Relaxed point defects in KSbS2 (C2/c)

Each is one defect in a periodic cell, named by the atoms that it adds and removes. Nearby atoms may have rearranged, and its site needn't be the most stable one. Unless it was free, the lattice is the bulk crystal's, which may come from another functional.

Sb in place of one S atom (K12S23Sb13, charge -1), loosely relaxed in r2SCAN:
48
Lattice="3.6085 9.2035 -5.8854 -3.6085 9.2035 5.8854 9.6846 -4.6018 5.7835" pbc="T T T"
S 5.212 8.463 -4.226
S 2.783 5.273 -1.806
Sb 0.989 3.608 -1.463
Sb 5.312 8.37 -1.493
S 7.874 5.235 -1.334
S 3.381 9.854 -1.298
S 0.957 13.182 1.235
S 9.806 3.844 1.254
S 5.456 8.71 1.256
K 8.069 10.574 1.34
Sb 3.438 0.868 1.435
K 7.904 1.273 1.432
Sb 1.34 3.667 1.361
Sb 7.96 5.426 1.42
K 12.276 5.78 1.439
K 3.681 6.127 1.403
Sb 3.466 10.131 1.448
K 3.505 15.097 1.43
S 10.435 8.422 1.519
S 6.027 3.947 1.624
S 1.603 8.586 1.623
S 6.103 13.183 1.657
S 3.596 0.695 4.175
S -0.803 5.215 4.211
S 8.061 5.277 4.174
K 6.201 7.955 4.239
S 3.579 9.913 4.196
K 6.139 -1.35 4.318
Sb 10.547 8.341 4.264
S 8.722 9.934 4.345
K 10.516 3.174 4.387
Sb 6.138 3.794 4.39
K -2.669 7.851 4.394
Sb 1.69 8.374 4.42
K 1.677 12.521 4.371
Sb 6.183 12.918 4.369
S 8.718 0.495 4.469
K 1.703 3.254 4.647
S 4.258 5.349 4.594
S -0.221 9.902 4.568
S 6.273 4.008 7.125
S 1.785 8.507 7.111
Sb 8.76 0.754 7.21
S 6.837 8.627 7.177
Sb 8.712 10.109 7.189
Sb 4.377 5.536 7.342
K 8.736 6.041 7.27
S 4.46 5.258 10.106

Sb in place of one K atom (K11S24Sb13, charge +2), loosely relaxed in r2SCAN:
48
Lattice="3.6085 9.2035 -5.8854 -3.6085 9.2035 5.8854 9.6846 -4.6018 5.7835" pbc="T T T"
S 5.077 8.811 -4.463
S 2.735 5.197 -1.701
Sb 5.112 8.491 -1.692
S 3.224 10.07 -1.612
K 0.86 7.832 -1.394
S 8.01 5.284 -1.225
Sb 0.961 12.834 -1.192
S 5.238 8.578 1.033
S 0.849 3.348 1.289
Sb 3.485 1.047 1.355
K 7.994 1.405 1.372
S 10.025 4.177 1.416
K 3.45 5.831 1.413
Sb 12.389 5.873 1.363
K 7.948 10.433 1.369
S 1.01 13.182 1.388
Sb 8.011 5.612 1.477
Sb 3.347 10.037 1.533
K 3.563 15.201 1.517
S 6.135 4.032 1.621
S 10.619 7.959 1.554
S 1.534 8.431 1.637
S 6.241 13.241 1.824
Sb 10.534 -0.971 4.017
S 3.493 0.7 4.077
S 3.578 9.88 4.107
K 6.121 -1.267 4.245
S 8.079 5.327 4.212
K 6.151 7.914 4.179
Sb 6.257 3.736 4.304
S -0.814 5.167 4.252
K -2.657 7.84 4.332
Sb 1.62 8.375 4.412
S 8.699 0.564 4.479
S 8.752 9.795 4.508
S -0.197 9.981 4.515
K 1.778 12.562 4.45
Sb 6.411 13.106 4.529
K 1.704 3.281 4.578
S 4.301 5.264 4.597
S 6.335 3.801 7.077
S 1.757 8.678 7.09
Sb 4.548 5.438 7.158
K 8.782 5.91 7.249
Sb 8.773 10.112 7.236
Sb 8.773 0.458 7.253
S 6.872 8.555 7.308
S 4.668 5.52 10.391

Sb in place of one K atom (K11S24Sb13, charge +1, atomic moments summing to 0.5 μB), loosely relaxed in r2SCAN:
48
Lattice="3.6085 9.2035 -5.8854 -3.6085 9.2035 5.8854 9.6846 -4.6018 5.7835" pbc="T T T"
S 4.753 8.749 -4.445
Sb 2.889 10.369 -4.299
Sb 5.001 8.431 -1.812
S 2.733 5.224 -1.675
S 3.163 10.098 -1.687
S 8.015 5.294 -1.257
Sb 0.899 12.941 -1.32
S 5.26 8.519 0.992
S 1.009 13.275 1.34
K 8.032 1.418 1.406
S 0.863 3.312 1.398
S 10.011 4.016 1.368
K 3.439 5.773 1.428
K 7.974 10.424 1.359
Sb 3.758 1.163 1.549
Sb -0.829 5.134 1.535
Sb 8.112 5.573 1.479
K -0.854 10.498 1.46
K 3.609 15.205 1.507
S 6.162 4.046 1.577
S 10.472 8.368 1.644
Sb 3.443 9.996 1.614
S 1.61 8.417 1.652
S 6.171 13.139 1.742
Sb 10.537 -0.95 4.03
S 3.45 0.626 4.048
S 3.641 9.885 4.149
Sb 6.198 3.709 4.236
S 8.05 5.301 4.196
K 6.146 7.866 4.165
S -0.819 5.259 4.276
K 6.193 -1.309 4.363
K 10.499 3.232 4.419
K 1.776 12.581 4.402
S 8.705 0.575 4.502
Sb 1.63 8.401 4.452
S 8.682 9.905 4.525
S -0.131 10.012 4.521
Sb 6.376 13.044 4.47
K 1.661 3.271 4.578
S 4.256 5.22 4.557
S 6.309 3.815 7.033
S 1.872 8.648 7.141
Sb 4.473 5.394 7.196
Sb 8.736 10.135 7.23
S 6.863 8.51 7.337
K 7.025 3.311 10.062
S 4.623 5.418 10.213

One K vacancy (K23S48Sb24, charge -1), relaxed in r2SCAN:
95
Lattice="1.6451 -9.2035 11.7029 1.6451 9.2035 11.7029 -14.1156 0 -5.7495" pbc="T T T"
S -12.473 -0.686 -4.059
S -10.452 0.694 -1.53
K -7.961 -1.336 -1.407
Sb -12.342 -0.848 -1.368
S -5.455 0.679 -1.28
S -3.449 -0.673 1.254
S -12.265 -0.679 1.425
Sb -5.329 0.85 1.461
Sb -9.81 -3.785 1.551
K -9.768 1.328 1.551
S -11.694 -5.304 1.722
S -7.24 -0.666 1.681
S -11.675 3.932 1.697
S -5.215 0.703 4.237
S -9.685 -3.913 4.303
K -2.635 -1.235 4.296
Sb -2.678 3.763 4.299
S -9.685 5.336 4.284
K -7.135 -5.89 4.448
Sb -7.115 -0.816 4.428
K -7.126 3.314 4.443
K -11.565 -1.293 4.491
Sb -11.562 3.786 4.47
Sb -11.58 -5.442 4.598
S -4.574 -3.875 4.608
S -9.008 0.709 4.627
S -0.119 0.682 4.59
S -4.579 5.285 4.586
S -2.604 -5.263 7.2
S -11.476 -5.198 7.232
S -7.016 -0.661 7.21
Sb -0.051 0.845 7.248
S -11.476 3.931 7.236
S -2.588 3.905 7.172
K -0.06 -3.278 7.324
K -4.478 1.321 7.331
Sb -4.477 5.42 7.331
K -0.103 5.925 7.317
Sb -8.958 -8.355 7.425
Sb -4.499 -3.734 7.367
K -8.915 -3.253 7.38
Sb -8.922 0.853 7.4
K -8.921 5.912 7.384
S -6.396 -5.265 7.539
S -1.952 -0.684 7.484
S -6.39 3.906 7.528
S -10.811 -0.676 7.557
S -4.406 -3.917 10.132
S 0.023 0.709 10.114
S -4.413 5.292 10.135
S -8.839 0.696 10.162
K -10.766 -5.925 10.259
K -1.868 -5.927 10.333
Sb -6.306 -5.441 10.302
K -6.311 -1.301 10.297
Sb -10.755 -0.82 10.346
Sb -1.855 -0.816 10.256
K -10.741 3.288 10.345
K -1.882 3.297 10.252
Sb -6.307 3.766 10.302
Sb -1.905 8.357 10.273
S 0.639 -3.904 10.422
S -3.778 0.692 10.432
S 0.646 5.296 10.41
S -8.212 -3.925 10.463
S -8.211 5.281 10.46
S -1.823 -0.666 13.039
S -6.237 -5.259 13.059
S -10.684 -0.679 13.113
S -6.248 3.909 13.068
Sb -8.141 -3.736 13.222
Sb 0.734 -3.686 13.165
K -3.71 -3.252 13.219
Sb -3.721 0.854 13.187
K 0.743 1.306 13.174
Sb 0.74 5.453 13.171
K -3.707 5.915 13.215
K -8.16 1.316 13.269
S -1.159 -5.213 13.363
S -5.619 -0.668 13.387
S -1.155 3.925 13.365
S 0.855 -3.892 15.916
S 0.856 5.303 15.936
S -3.61 0.715 15.967
K -1.058 -1.286 16.105
Sb -1.044 3.786 16.136
Sb -5.5 -0.814 16.174
S 1.476 0.697 16.231
K -9.985 -1.232 16.299
S -7.405 0.7 16.356
S -5.395 -0.659 18.916
Sb 1.524 0.843 19.087
K -2.862 1.329 19.052
S -0.372 -0.687 19.177
S 1.619 0.698 21.752
